Relaxed structures from a DFT study of one NH3 molecule in organosilicate glass (SiCOH) with one methyl group to each Si (modelled as Si22C22O33H66)

They can include metastable forms, forms that only their symmetry keeps from distorting, and reference structures, such as a clean host or a free molecule. Many lattices were held, and may come from another functional. Learned potentials proposed many of the starting structures, and made any amorphous part.

A cell of the film with one added NH3 (22 C, 69 H, 1 N, 33 O and 22 Si atoms), relaxed in r2SCAN+rVV10:
147
Lattice="11.0894 -0.0019 -0.0105 -0.0254 12.0279 0.3979 -0.02 0.3939 12.4046" pbc="T T T"
Si 4.709 3.523 0.14
H 0.924 1.768 0.234
C 5.805 2.045 0.191
C 0.767 2.845 0.343
O 1.297 7.084 0.309
H 10.81 2.995 0.608
O 5.541 4.843 0.621
O 6.129 7.37 0.975
Si 6.333 8.995 1.114
H 6.152 1.862 1.213
O 3.454 3.316 1.153
O 3.656 6.577 1.264
H 3.953 9.507 1.446
Si 5.206 6.156 1.531
Si 1.91 3.489 1.631
Si 2.078 6.573 1.649
H 8.918 2.483 1.897
H 9.364 4.199 1.868
H 10.039 7.125 1.908
O 1.606 5.054 1.982
O 7.715 9.248 1.958
C 4.872 9.716 2.006
H 4.965 10.802 2.111
H 10.561 12.027 2.121
H 7.691 3.721 2.197
H 8.505 6.301 2.214
H 0.821 10.894 2.213
C 8.74 3.455 2.372
H 0.931 0.406 2.699
C 9.265 6.948 2.659
H 1.987 8.717 2.841
C 0.242 11.619 2.796
H 7.436 12.057 2.889
O 1.726 2.658 3.014
H 4.758 9.292 3.011
C 1.767 7.674 3.088
Si 8.516 8.541 3.183
C 5.465 5.802 3.317
H 6.088 0.587 3.472
H 9.718 6.412 3.496
H 0.738 7.628 3.452
H 4.886 4.921 3.623
H 6.511 5.604 3.572
O 9.688 9.528 3.684
H 5.139 6.651 3.929
H 2.428 7.394 3.917
C 6.96 11.99 3.874
H 6.646 10.95 4.01
Si 9.107 3.364 4.176
Si 10.539 10.795 4.227
O 7.437 8.308 4.389
Si 1.18 2.906 4.534
O 10.699 3.289 4.454
Si 8.137 0.478 4.814
O 8.349 2.085 4.816
H 2.045 5.184 4.823
H 4.358 1.359 4.921
O 8.522 4.675 4.94
H 3.747 11.751 4.952
O 9.561 11.802 5.041
O 1.337 1.493 5.321
H 3.225 3.967 5.341
O 0.565 10.242 5.28
C 3.972 0.433 5.364
C 2.16 4.233 5.354
H 10.357 7.327 5.582
H 0.088 5.772 5.795
H 6.458 2.916 5.944
N 5.575 3.426 5.956
Si 7.314 8.147 6.001
H 5.813 4.397 6.156
C 10.408 6.425 6.202
H 4.877 8.003 6.17
H 5.425 9.694 6.211
Si 2.432 0.789 6.301
Si 8.794 5.534 6.293
H 1.862 4.373 6.398
O 7.553 6.592 6.433
H 1.763 7.887 6.362
H 4.739 12.049 6.396
C 5.647 8.679 6.558
O 8.494 9.062 6.649
H 5.025 3.077 6.741
O 7.464 12.123 6.653
Si 0.923 10.138 6.864
C 1.939 8.627 7.148
H 10.734 6.725 7.202
H 3.005 8.869 7.155
O 1.748 11.464 7.319
O 2.773 1.796 7.546
O 8.753 4.514 7.557
H 5.579 8.67 7.652
O 10.65 10.092 7.743
H 3.337 6.182 7.933
Si 9.172 9.529 8.039
O 9.067 1.177 8.076
H 4.739 5.118 8.126
H 1.682 8.167 8.106
Si 7.804 12.18 8.241
H 5.97 1.64 8.4
O 0.435 1.863 8.731
C 4.044 5.772 8.662
O 8.267 10.687 8.72
C 6.325 0.672 8.769
Si 2.017 2.125 8.957
O 9.213 8.273 9.044
H 5.486 11.976 9.047
H 4.623 6.603 9.076
Si 8.875 4.581 9.183
Si 10.015 1.716 9.284
O 2.223 3.7 9.302
H 6.816 5.841 9.598
O 9.917 5.777 9.555
O 9.477 3.182 9.737
H 6.519 4.101 9.669
H 3.271 8.702 9.715
H 6.527 0.772 9.841
C 7.231 4.887 9.942
Si 3.136 4.859 9.978
Si 9.93 7.298 10.126
C 2.724 1.032 10.264
H 3.808 1.171 10.322
O 0.397 7.764 10.257
H 2.507 12.013 10.4
C 9.954 0.553 10.715
O 2.176 5.875 10.814
C 3.054 8.616 10.783
H 10.318 11.599 10.822
O 4.148 4.138 11.028
H 7.287 4.923 11.034
H 8.929 0.408 11.073
Si 1.712 7.403 11.139
H 2.771 9.609 11.149
H 2.303 1.223 11.255
H 3.972 8.316 11.301
H 7.335 9.742 11.271
H 5.603 10.119 11.263
H 10.549 0.922 11.555
H 7.98 7.234 11.624
C 9.059 7.379 11.732
H 0.907 3.716 11.775
C 6.521 10.176 11.859
H 6.665 2.575 11.958
H 6.75 11.238 12.005
H 9.221 8.336 12.238
H 5.248 1.546 12.259
H 9.435 6.589 12.389

A cell of the film with one added NH3 (22 C, 69 H, 1 N, 33 O and 22 Si atoms), relaxed in r2SCAN+rVV10:
147
Lattice="11.0894 -0.0019 -0.0105 -0.0254 12.0279 0.3979 -0.02 0.3939 12.4046" pbc="T T T"
C 5.898 2.059 0.173
Si 4.776 3.518 0.166
H 1.183 1.685 0.304
O 1.315 6.989 0.312
H 0.411 8.963 0.433
C 0.906 2.726 0.498
H 10.543 10.287 0.518
O 5.613 4.853 0.599
H 10.962 2.732 0.842
O 6.161 7.386 0.95
Si 6.356 9.016 1.031
H 6.315 1.896 1.171
O 3.698 6.556 1.242
O 3.585 3.311 1.255
H 3.976 9.556 1.351
Si 5.255 6.163 1.506
Si 2.043 3.451 1.747
Si 2.128 6.535 1.655
H 8.946 2.542 1.779
H 9.48 4.234 1.768
H 10.734 0.283 1.887
H 10.069 7.173 1.858
O 7.742 9.294 1.865
C 4.899 9.762 1.906
O 1.691 5.019 2.042
H 5.001 10.849 1.994
H 7.784 3.837 2.08
H 8.535 6.364 2.189
C 8.817 3.518 2.262
H 0.925 11.135 2.27
C 9.297 7.02 2.617
H 1.96 8.729 2.732
H 1.047 0.515 2.949
H 4.783 9.356 2.919
C 0.349 11.793 2.929
H 7.459 12.032 2.857
C 1.806 7.691 3.048
Si 8.559 8.63 3.105
O 1.928 2.688 3.177
C 5.513 5.821 3.297
H 6.109 0.608 3.407
H 0.791 7.614 3.445
H 9.752 6.5 3.461
O 9.745 9.64 3.522
H 4.89 4.971 3.604
H 6.549 5.585 3.556
C 6.973 12 3.839
H 5.218 6.687 3.9
H 2.503 7.495 3.871
H 6.643 10.969 4.001
Si 9.156 3.401 4.072
Si 10.569 10.847 4.228
O 7.507 8.447 4.342
O 10.748 3.317 4.371
Si 1.209 2.929 4.622
O 8.397 2.114 4.682
Si 8.146 0.519 4.772
O 8.562 4.715 4.821
H 3.784 11.996 4.923
H 4.34 1.576 5.029
H 2.118 5.19 5.001
O 9.547 11.784 5.072
O 0.533 10.189 5.286
C 3.983 0.607 5.398
O 1.289 1.519 5.431
H 10.351 7.42 5.524
C 2.111 4.243 5.551
H 0.095 5.865 5.631
H 3.153 3.942 5.708
Si 7.364 8.221 5.946
C 10.419 6.485 6.09
H 4.917 8.137 6.062
O 7.475 0.21 6.219
Si 8.81 5.582 6.172
H 5.511 9.802 6.245
O 7.579 6.647 6.309
H 1.775 7.855 6.337
Si 2.426 0.803 6.36
H 4.765 12.195 6.39
H 1.672 4.412 6.54
C 5.7 8.756 6.511
O 8.547 9.089 6.653
Si 0.936 10.106 6.858
H 10.762 6.733 7.099
C 1.918 8.571 7.151
H 2.984 8.805 7.216
O 1.832 11.398 7.263
O 8.772 4.561 7.435
H 5.614 8.664 7.6
O 2.704 1.723 7.675
O 10.682 10.144 7.768
H 3.176 5.9 7.888
Si 9.188 9.611 8.042
O 9.003 1.276 8.109
H 4.541 4.787 8.061
H 1.615 8.085 8.083
Si 7.763 12.267 8.209
H 5.838 1.634 8.304
C 3.905 5.497 8.599
C 6.25 0.703 8.71
O 8.258 10.779 8.664
H 4.538 6.325 8.935
O 0.408 1.543 8.953
H 5.455 11.958 9.005
Si 1.979 1.911 9.125
Si 8.927 4.643 9.054
O 9.213 8.419 9.123
Si 9.945 1.746 9.351
O 9.902 5.897 9.393
O 2.105 3.479 9.539
H 6.786 5.753 9.509
O 9.672 3.321 9.611
H 6.616 3.998 9.584
H 3.273 8.608 9.704
H 6.432 0.848 9.779
C 7.276 4.832 9.845
Si 3.051 4.703 10.025
Si 9.925 7.349 10.107
C 2.785 0.789 10.344
O 0.401 7.775 10.289
H 2.782 11.803 10.326
H 3.819 1.099 10.527
O 2.105 5.785 10.791
C 3.094 8.494 10.777
C 9.531 0.802 10.883
H 7.351 4.874 10.937
O 4.133 4.113 11.087
Si 1.716 7.326 11.133
H 9.396 11.761 11.072
H 4.019 8.147 11.249
H 2.853 9.481 11.189
H 7.321 9.626 11.159
H 5.609 10.083 11.173
H 2.258 0.737 11.301
H 8.586 1.155 11.312
H 0.106 10.252 11.506
H 10.31 0.926 11.642
H 7.972 7.128 11.583
C 9.044 7.301 11.71
C 6.543 10.126 11.745
H 6.827 11.181 11.832
H 6.711 2.604 11.883
H 0.919 3.67 11.956
H 5.343 1.544 12.283
H 9.442 6.494 12.333
H 9.166 8.239 12.26
N 0.285 10.317 12.508

A cell of the film with one added NH3 (22 C, 69 H, 1 N, 33 O and 22 Si atoms), relaxed in r2SCAN+rVV10:
147
Lattice="11.0894 -0.0019 -0.0105 -0.0254 12.0279 0.3979 -0.02 0.3939 12.4046" pbc="T T T"
C 5.917 2.176 0.104
H 1.11 1.735 0.209
O 1.255 7.043 0.316
C 0.874 2.789 0.39
O 5.561 4.992 0.429
H 10.934 2.834 0.742
O 6.077 7.517 0.874
H 6.271 2.015 1.127
O 3.572 3.393 1.109
O 3.648 6.631 1.232
Si 6.295 9.113 1.229
Si 5.216 6.246 1.414
Si 2.036 3.481 1.634
Si 2.076 6.566 1.644
H 8.917 2.467 1.805
H 9.412 4.168 1.759
H 10.115 7.168 1.819
H 3.937 9.448 1.791
O 1.671 5.032 1.995
O 7.747 9.259 1.967
H 7.738 3.741 2.136
H 8.594 6.314 2.114
H 10.623 12.033 2.122
H 0.873 10.889 2.191
C 8.782 3.444 2.284
C 4.883 9.668 2.3
H 4.92 10.746 2.483
C 9.348 6.961 2.57
H 0.998 0.384 2.702
H 1.872 8.71 2.829
C 0.301 11.608 2.788
H 7.466 12.06 2.889
O 1.943 2.649 3.029
C 1.761 7.654 3.092
C 5.541 5.8 3.172
Si 8.579 8.52 3.155
H 4.868 9.161 3.272
H 4.97 4.895 3.419
H 6.593 5.603 3.395
H 9.809 6.407 3.391
H 6.129 0.573 3.496
H 0.765 7.524 3.521
O 9.735 9.514 3.676
H 5.212 6.596 3.847
H 2.495 7.443 3.879
C 7.012 11.992 3.884
H 6.718 10.948 4.036
Si 9.194 3.357 4.08
Si 10.592 10.779 4.215
O 10.798 3.258 4.295
O 7.511 8.215 4.346
Si 1.27 2.884 4.501
Si 8.209 0.495 4.801
O 8.445 2.095 4.755
O 8.65 4.689 4.831
H 2.142 5.159 4.856
O 9.619 11.791 5.025
H 3.815 11.793 5.074
H 4.454 1.354 5.154
O 1.377 1.476 5.306
O 0.614 10.221 5.269
C 2.181 4.21 5.402
C 4.002 0.43 5.533
H 3.235 3.934 5.516
H 10.363 7.389 5.553
H 0.162 5.868 5.707
H 4.86 7.879 5.859
Si 7.3 8.055 5.949
C 10.457 6.47 6.142
H 5.379 9.556 6.127
Si 8.88 5.509 6.215
Si 2.401 0.787 6.371
H 1.779 4.364 6.409
O 7.611 6.52 6.402
H 1.788 7.871 6.421
C 5.58 8.511 6.389
O 8.398 9.035 6.647
H 4.707 11.987 6.596
O 7.548 12.157 6.647
Si 0.911 10.117 6.867
H 10.778 6.749 7.15
C 1.952 8.633 7.189
H 3.015 8.889 7.188
O 1.69 11.461 7.349
O 8.906 4.445 7.444
H 5.415 8.371 7.463
O 2.65 1.805 7.619
O 10.601 10.044 7.684
H 3.117 6.029 7.802
H 4.47 4.896 7.921
Si 9.125 9.501 8.008
O 9.088 1.127 8.168
H 1.705 8.191 8.157
Si 7.816 12.171 8.245
H 5.925 1.598 8.306
C 3.875 5.625 8.483
C 6.305 0.658 8.722
O 8.232 10.658 8.712
H 4.537 6.444 8.787
O 0.439 1.623 9.022
O 9.174 8.255 9.03
H 5.488 11.936 9.014
Si 1.994 2.057 9.092
Si 8.904 4.543 9.074
H 6.739 5.692 9.229
Si 9.968 1.663 9.426
O 2.069 3.645 9.435
H 6.558 3.953 9.452
O 9.895 5.766 9.488
H 7.034 8.095 9.611
O 9.524 3.195 9.721
C 7.196 4.811 9.691
H 6.481 0.804 9.793
N 6.029 8.113 9.786
H 3.344 8.66 9.806
H 5.785 9.101 9.833
Si 3.066 4.835 9.927
Si 9.896 7.266 10.098
C 2.921 1.033 10.316
H 3.98 1.308 10.307
O 0.352 7.743 10.261
H 2.82 12.004 10.432
H 5.902 7.756 10.735
H 7.173 4.949 10.777
O 2.204 5.916 10.793
C 2.929 8.722 10.815
C 9.683 0.631 10.928
O 4.151 4.154 10.937
H 2.461 9.706 10.937
Si 1.676 7.414 11.142
H 9.912 11.611 11.136
H 8.637 0.666 11.252
H 2.549 1.145 11.338
H 7.14 10.233 11.412
H 3.754 8.643 11.53
H 7.954 7.051 11.607
H 5.406 10.599 11.581
C 9.013 7.304 11.699
H 10.299 0.986 11.76
H 0.899 3.717 11.839
H 6.771 2.713 11.865
C 6.363 10.555 12.113
H 5.377 1.661 12.189
H 9.081 8.282 12.185
Si 4.752 4.008 12.434
H 9.469 6.568 12.367
H 6.605 11.575 12.434

A cell of the film with one added NH3 (22 C, 69 H, 1 N, 33 O and 22 Si atoms), relaxed in r2SCAN+rVV10:
147
Lattice="11.0894 -0.0019 -0.0105 -0.0254 12.0279 0.3979 -0.02 0.3939 12.4046" pbc="T T T"
Si 4.728 3.489 0.115
C 5.801 1.993 0.168
O 1.451 7.194 0.238
H 0.948 1.853 0.272
C 0.761 2.926 0.384
O 5.591 4.793 0.583
H 10.812 3.051 0.691
O 6.317 7.264 0.98
Si 6.535 8.892 1.041
O 3.476 3.346 1.144
H 6.145 1.78 1.185
O 3.787 6.628 1.222
H 4.16 9.538 1.243
Si 5.304 6.109 1.501
Si 1.94 3.581 1.627
Si 2.203 6.669 1.588
N 3.037 0.244 1.826
H 3.975 0.637 1.759
C 5.063 9.675 1.849
H 8.897 2.411 1.924
H 9.254 4.145 1.862
O 1.698 5.164 1.945
O 7.873 9.182 1.945
H 10.121 7.021 1.961
H 5.237 10.749 1.959
H 9.979 11.902 2.136
H 7.618 3.592 2.236
H 8.569 6.222 2.229
H 0.562 11.344 2.157
C 8.682 3.379 2.392
H 2.546 0.812 2.517
H 0.152 0.786 2.638
H 3.117 11.34 2.619
C 9.331 6.85 2.697
H 2.072 8.841 2.716
H 4.879 9.261 2.848
C 10.875 11.807 2.762
O 1.769 2.788 3.041
C 1.885 7.801 3.003
H 7.348 12.048 2.974
Si 8.605 8.457 3.205
C 5.496 5.719 3.292
H 0.857 7.743 3.369
H 5.994 0.628 3.519
H 9.764 6.301 3.534
H 4.841 4.88 3.556
H 6.517 5.453 3.581
O 9.793 9.406 3.745
H 2.554 7.566 3.84
H 5.201 6.578 3.905
C 6.846 12.003 3.948
H 6.496 10.974 4.082
Si 9.084 3.323 4.191
Si 10.435 10.811 4.243
O 10.688 3.313 4.434
O 7.48 8.274 4.377
Si 1.175 2.974 4.551
O 8.397 2.018 4.844
Si 8.036 0.446 4.898
H 2.057 5.249 4.893
O 8.478 4.622 4.955
H 4.428 1.486 5.127
H 3.847 11.899 5.07
O 0.612 10.433 5.198
O 9.376 11.615 5.169
O 1.356 1.547 5.308
C 2.114 4.296 5.43
C 4.008 0.552 5.52
H 3.171 4.017 5.502
H 10.284 7.337 5.564
H 0.028 5.785 5.715
H 4.846 8.009 6.015
Si 7.291 8.118 5.986
C 10.357 6.422 6.161
H 5.414 9.689 6.157
Si 8.753 5.513 6.287
H 1.637 7.92 6.275
Si 2.401 0.862 6.359
O 7.511 6.565 6.423
H 1.749 4.443 6.452
C 5.604 8.656 6.469
H 4.728 12.149 6.593
O 8.434 9.026 6.694
O 7.342 12.172 6.743
Si 0.917 10.208 6.785
H 2.989 8.902 6.864
C 1.926 8.685 7.001
H 10.713 6.699 7.158
O 1.73 11.51 7.324
O 2.634 1.86 7.624
O 8.751 4.527 7.577
H 5.477 8.604 7.556
O 10.632 10.106 7.634
H 3.233 6.029 7.881
H 4.53 4.83 7.962
H 1.781 8.271 8.003
Si 9.177 9.544 8.029
O 8.909 1.234 8.21
Si 7.713 12.175 8.325
H 5.77 1.473 8.502
C 3.968 5.565 8.548
O 8.285 10.699 8.727
O 0.31 1.808 8.838
C 6.206 0.537 8.871
H 4.67 6.339 8.871
Si 1.891 2.082 9.061
O 9.299 8.33 9.081
Si 8.889 4.666 9.196
H 5.427 11.779 9.151
Si 9.886 1.76 9.4
O 2.082 3.643 9.475
O 9.998 5.821 9.506
H 6.921 6.069 9.599
H 3.45 8.595 9.573
H 6.504 4.353 9.666
O 9.424 3.264 9.807
H 6.402 0.653 9.941
C 7.265 5.088 9.947
Si 3.117 4.782 9.982
Si 10.069 7.331 10.102
O 0.547 7.782 10.164
C 2.626 0.928 10.293
H 3.713 1.055 10.321
H 2.395 11.927 10.371
C 3.235 8.583 10.646
O 2.28 5.886 10.833
C 9.77 0.665 10.881
O 4.183 4.083 10.996
H 7.312 5.116 11.04
H 2.999 9.608 10.954
H 9.941 11.649 11.012
Si 1.853 7.439 11.068
H 4.14 8.271 11.177
H 7.578 9.487 11.197
H 5.871 9.954 11.16
H 8.772 0.713 11.332
H 2.251 1.051 11.314
H 10.491 0.961 11.649
H 0.855 3.8 11.812
H 8.244 7.193 11.762
C 9.322 7.371 11.773
C 6.786 9.987 11.761
H 6.669 2.542 11.948
H 7.074 11.04 11.858
H 5.246 1.508 12.196
H 9.508 8.321 12.284
H 9.784 6.579 12.371

A cell of the film with one added NH3 (22 C, 69 H, 1 N, 33 O and 22 Si atoms), relaxed in r2SCAN+rVV10:
147
Lattice="11.0894 -0.0019 -0.0105 -0.0254 12.0279 0.3979 -0.02 0.3939 12.4046" pbc="T T T"
Si 4.695 3.549 0.125
H 0.938 1.803 0.209
C 5.792 2.072 0.156
C 0.767 2.876 0.337
O 1.281 7.106 0.301
H 10.809 3.007 0.61
O 5.527 4.867 0.612
O 6.125 7.389 0.996
Si 6.318 9.018 1.111
H 6.171 1.891 1.167
O 3.453 3.339 1.159
O 3.644 6.609 1.256
H 3.937 9.522 1.438
Si 5.189 6.175 1.524
Si 1.907 3.517 1.628
Si 2.065 6.602 1.639
H 9.334 4.224 1.834
H 8.874 2.512 1.865
H 10.025 7.169 1.882
O 1.604 5.081 1.984
O 7.701 9.282 1.951
C 4.853 9.737 1.999
H 4.941 10.824 2.1
H 10.507 12.061 2.113
H 7.657 3.76 2.154
H 8.495 6.337 2.185
H 0.77 10.932 2.195
C 8.702 3.486 2.338
C 9.255 6.983 2.635
H 0.883 0.445 2.677
H 1.95 8.753 2.817
C 0.194 11.656 2.782
H 7.413 12.038 2.895
O 1.721 2.688 3.014
H 4.739 9.315 3.005
C 1.751 7.708 3.075
Si 8.498 8.566 3.174
C 5.425 5.791 3.313
H 0.726 7.649 3.448
H 6.057 0.58 3.455
H 9.711 6.44 3.465
H 4.806 4.924 3.58
H 6.462 5.559 3.575
O 9.661 9.557 3.69
H 5.113 6.636 3.937
H 2.425 7.448 3.9
C 6.932 11.987 3.878
H 6.619 10.95 4.03
Si 9.063 3.393 4.143
Si 10.508 10.831 4.222
O 10.658 3.308 4.415
O 7.415 8.316 4.372
Si 1.135 2.925 4.52
Si 8.104 0.505 4.812
H 4.254 1.376 4.793
O 8.296 2.116 4.778
H 2.032 5.196 4.811
O 8.488 4.706 4.909
H 3.693 11.741 4.941
O 9.532 11.837 5.042
C 3.918 0.47 5.312
O 1.282 1.512 5.308
O 0.548 10.285 5.264
H 3.163 3.973 5.403
C 2.103 4.253 5.363
H 10.308 7.405 5.545
H 0.059 5.852 5.666
Si 7.295 8.165 5.987
H 5.719 4.308 6.147
C 10.389 6.48 6.126
H 4.854 8.025 6.146
H 6.499 2.879 6.225
H 5.408 9.713 6.205
Si 2.39 0.817 6.28
Si 8.789 5.566 6.259
H 1.755 7.92 6.331
H 4.723 12.149 6.333
H 1.77 4.417 6.393
O 7.545 6.615 6.425
C 5.625 8.694 6.541
H 4.899 2.959 6.614
O 8.466 9.095 6.627
N 5.791 3.448 6.69
O 7.436 12.172 6.658
Si 0.902 10.163 6.848
H 10.75 6.742 7.125
C 1.921 8.653 7.126
H 2.986 8.897 7.148
O 1.73 11.488 7.308
O 2.753 1.834 7.505
O 8.819 4.545 7.517
H 5.554 8.674 7.635
O 10.63 10.114 7.724
H 3.351 6.233 7.925
Si 9.15 9.552 8.018
O 9.087 1.183 8.06
H 4.755 5.164 8.148
H 1.655 8.183 8.077
Si 7.798 12.213 8.246
H 6.023 1.709 8.483
O 0.445 1.882 8.732
C 4.049 5.823 8.664
O 8.249 10.708 8.704
C 6.345 0.711 8.803
Si 2.026 2.167 8.934
O 9.199 8.287 9.013
Si 8.882 4.607 9.144
H 4.616 6.656 9.092
H 5.486 12.043 9.052
Si 10.019 1.74 9.273
O 2.221 3.744 9.266
H 6.517 4.149 9.546
O 9.923 5.799 9.543
H 6.835 5.883 9.523
O 9.477 3.207 9.711
H 3.235 8.758 9.71
H 6.558 0.747 9.876
C 7.225 4.919 9.867
Si 3.127 4.903 9.959
Si 9.917 7.322 10.104
C 2.772 1.087 10.23
O 0.379 7.805 10.248
H 3.853 1.252 10.271
H 2.574 12.064 10.369
C 9.952 0.583 10.709
O 2.151 5.906 10.797
C 3.034 8.649 10.78
H 10.289 11.619 10.814
O 4.117 4.174 11.024
H 7.255 4.938 10.961
H 8.928 0.463 11.081
Si 1.692 7.434 11.127
H 2.361 1.271 11.226
H 2.759 9.634 11.172
H 3.959 8.336 11.275
H 7.306 9.754 11.258
H 5.579 10.148 11.265
H 10.566 0.94 11.54
H 7.962 7.249 11.597
C 9.039 7.409 11.707
H 0.895 3.765 11.776
H 6.632 2.601 11.895
C 6.501 10.192 11.854
H 6.741 11.252 12.002
H 5.226 1.572 12.24
H 9.19 8.371 12.205
H 9.422 6.627 12.37

A cell of the film with one added NH3 (22 C, 69 H, 1 N, 33 O and 22 Si atoms), relaxed in r2SCAN+rVV10:
147
Lattice="11.0894 -0.0019 -0.0105 -0.0254 12.0279 0.3979 -0.02 0.3939 12.4046" pbc="T T T"
C 5.798 2.072 0.141
Si 4.697 3.547 0.117
H 0.923 1.802 0.217
C 0.766 2.878 0.339
O 1.284 7.101 0.307
H 10.81 3.025 0.612
O 5.53 4.866 0.604
O 6.13 7.386 1.001
Si 6.321 9.015 1.117
H 6.175 1.884 1.151
O 3.459 3.333 1.154
O 3.65 6.608 1.26
Si 5.194 6.17 1.524
H 3.938 9.511 1.452
Si 1.914 3.512 1.627
Si 2.071 6.598 1.644
H 9.319 4.228 1.834
H 8.883 2.51 1.866
H 10.036 7.172 1.885
O 1.615 5.076 1.988
O 7.704 9.279 1.954
C 4.857 9.731 2.009
H 4.941 10.819 2.104
H 10.501 12.062 2.116
H 7.65 3.742 2.161
H 8.507 6.337 2.184
H 0.768 10.938 2.194
C 8.7 3.482 2.34
C 9.265 6.983 2.636
H 0.88 0.45 2.677
H 1.925 8.752 2.815
C 0.192 11.66 2.783
H 7.424 12.044 2.893
O 1.731 2.682 3.012
H 4.749 9.314 3.017
C 1.755 7.704 3.08
Si 8.504 8.564 3.177
C 5.434 5.775 3.31
H 6.065 0.591 3.448
H 9.721 6.44 3.466
H 0.738 7.621 3.47
H 4.824 4.901 3.572
H 6.473 5.552 3.57
O 9.664 9.557 3.693
H 5.115 6.613 3.941
H 2.448 7.463 3.895
C 6.938 11.995 3.874
H 6.621 10.958 4.025
Si 9.069 3.392 4.144
Si 10.51 10.832 4.224
O 10.664 3.304 4.408
O 7.422 8.311 4.375
Si 1.141 2.921 4.516
Si 8.107 0.507 4.813
H 4.269 1.392 4.813
O 8.302 2.117 4.785
H 2.035 5.193 4.809
O 8.499 4.707 4.909
H 3.705 11.761 4.937
O 9.534 11.837 5.046
C 3.928 0.48 5.318
O 1.286 1.509 5.307
O 0.553 10.286 5.264
H 3.169 3.971 5.396
C 2.109 4.249 5.359
H 10.314 7.411 5.545
H 0.069 5.86 5.666
Si 7.3 8.163 5.99
H 5.704 4.316 6.133
C 10.397 6.486 6.125
H 6.503 2.896 6.221
H 4.861 8.008 6.159
H 5.403 9.701 6.189
Si 2.395 0.818 6.282
Si 8.799 5.568 6.259
H 1.756 7.917 6.334
H 4.729 12.15 6.339
H 1.778 4.412 6.39
O 7.553 6.613 6.43
C 5.629 8.688 6.541
H 4.908 2.965 6.636
O 8.47 9.097 6.63
N 5.795 3.464 6.688
O 7.435 12.171 6.656
Si 0.907 10.163 6.848
H 10.756 6.749 7.125
C 1.922 8.65 7.128
H 2.988 8.894 7.151
O 1.742 11.484 7.306
O 2.746 1.836 7.509
O 8.835 4.546 7.516
H 5.561 8.685 7.635
O 10.634 10.119 7.722
H 3.335 6.223 7.917
Si 9.155 9.557 8.019
O 9.063 1.2 8.068
H 4.747 5.166 8.143
H 1.655 8.182 8.08
Si 7.788 12.213 8.245
H 6.011 1.703 8.492
O 0.431 1.883 8.727
C 4.036 5.821 8.658
O 8.253 10.713 8.704
C 6.322 0.696 8.792
Si 2.012 2.166 8.935
O 9.203 8.295 9.017
H 5.462 12.037 9.012
Si 8.885 4.615 9.144
H 4.596 6.66 9.083
Si 10.006 1.748 9.276
O 2.209 3.742 9.271
H 6.516 4.166 9.517
O 9.925 5.806 9.545
H 6.838 5.899 9.508
O 9.472 3.216 9.72
H 3.234 8.761 9.717
H 6.518 0.705 9.868
C 7.222 4.932 9.851
Si 3.119 4.9 9.957
Si 9.917 7.328 10.108
C 2.749 1.08 10.231
H 3.831 1.24 10.275
O 0.379 7.81 10.257
H 2.546 12.059 10.367
C 9.937 0.591 10.712
O 2.149 5.905 10.799
C 3.037 8.648 10.787
H 10.264 11.623 10.817
H 7.24 4.946 10.946
O 4.115 4.172 11.018
H 8.914 0.481 11.088
Si 1.693 7.433 11.132
H 2.336 1.263 11.227
H 2.766 9.632 11.185
H 3.963 8.329 11.277
H 7.298 9.751 11.259
H 5.573 10.157 11.277
H 10.558 0.943 11.54
H 7.957 7.252 11.592
C 9.033 7.41 11.708
H 0.9 3.761 11.776
H 6.638 2.608 11.882
C 6.499 10.192 11.861
H 6.748 11.25 12.013
H 5.235 1.574 12.217
H 9.182 8.37 12.211
H 9.412 6.625 12.37
